Relaxed structures: K3TeF

In K3TeF, every Te atom was replaced by S or Se. Each began in the structure of K3TeF, and the atoms and the lattice relaxed within its symmetry.

K3TeF (Pm-3m), relaxed in PBEsol+D3(BJ) (GPAW):
{"group": "Pm-3m", "cell": {"a": 5.104}, "sites": [["F", "1a", 0, 0, 0], ["K", "3d", 0, 0, 0.5], ["Te", "1b", 0.5, 0.5, 0.5]]}

K3TeF (Pm-3m), relaxed in SCAN (GPAW):
{"group": "Pm-3m", "cell": {"a": 5.231}, "sites": [["F", "1a", 0, 0, 0], ["K", "3d", 0, 0, 0.5], ["Te", "1b", 0.5, 0.5, 0.5]]}

K3SF (Pm-3m), unstable to distortion according to a learned potential, relaxed in r2SCAN (VASP):
{"group": "Pm-3m", "cell": {"a": 5.018}, "sites": [["F", "1a", 0, 0, 0], ["K", "3d", 0, 0, 0.5], ["S", "1b", 0.5, 0.5, 0.5]]}

K3SF (Pm-3m), unstable to distortion according to a learned potential, relaxed in PBEsol+D3(BJ) (GPAW):
{"group": "Pm-3m", "cell": {"a": 4.897}, "sites": [["F", "1a", 0, 0, 0], ["K", "3d", 0, 0, 0.5], ["S", "1b", 0.5, 0.5, 0.5]]}

K3SF (Pm-3m), unstable to distortion according to a learned potential, relaxed in SCAN (GPAW):
{"group": "Pm-3m", "cell": {"a": 4.989}, "sites": [["F", "1a", 0, 0, 0], ["K", "3d", 0, 0, 0.5], ["S", "1b", 0.5, 0.5, 0.5]]}

K3SeF (Pm-3m), relaxed in r2SCAN (VASP):
{"group": "Pm-3m", "cell": {"a": 5.096}, "sites": [["F", "1a", 0, 0, 0], ["K", "3d", 0, 0, 0.5], ["Se", "1b", 0.5, 0.5, 0.5]]}

K3SeF (Pm-3m), relaxed in PBEsol (VASP):
{"group": "Pm-3m", "cell": {"a": 5.073}, "sites": [["F", "1a", 0, 0, 0], ["K", "3d", 0, 0, 0.5], ["Se", "1b", 0.5, 0.5, 0.5]]}

K3SeF (Pm-3m), relaxed in PBEsol+D3(BJ) (GPAW):
{"group": "Pm-3m", "cell": {"a": 4.966}, "sites": [["F", "1a", 0, 0, 0], ["K", "3d", 0, 0, 0.5], ["Se", "1b", 0.5, 0.5, 0.5]]}

K3SeF (Pm-3m), relaxed in SCAN (GPAW):
{"group": "Pm-3m", "cell": {"a": 5.068}, "sites": [["F", "1a", 0, 0, 0], ["K", "3d", 0, 0, 0.5], ["Se", "1b", 0.5, 0.5, 0.5]]}

K3SeF (Pm-3m), held on the lattice of K3TeF, relaxed in r2SCAN (VASP):
{"group": "Pm-3m", "cell": {"a": 5.256}, "sites": [["F", "1a", 0, 0, 0], ["K", "3d", 0, 0, 0.5], ["Se", "1b", 0.5, 0.5, 0.5]]}

K3SeF (Pm-3m), held on the lattice of K3TeF, relaxed in PBEsol (VASP):
{"group": "Pm-3m", "cell": {"a": 5.222}, "sites": [["F", "1a", 0, 0, 0], ["K", "3d", 0, 0, 0.5], ["Se", "1b", 0.5, 0.5, 0.5]]}

K3SeF (Pm-3m), held on the lattice of K3TeF, relaxed in PBEsol+D3(BJ) (GPAW):
{"group": "Pm-3m", "cell": {"a": 5.104}, "sites": [["F", "1a", 0, 0, 0], ["K", "3d", 0, 0, 0.5], ["Se", "1b", 0.5, 0.5, 0.5]]}

K3SeF (Pm-3m), held on the lattice of K3TeF, relaxed in SCAN (GPAW):
{"group": "Pm-3m", "cell": {"a": 5.231}, "sites": [["F", "1a", 0, 0, 0], ["K", "3d", 0, 0, 0.5], ["Se", "1b", 0.5, 0.5, 0.5]]}
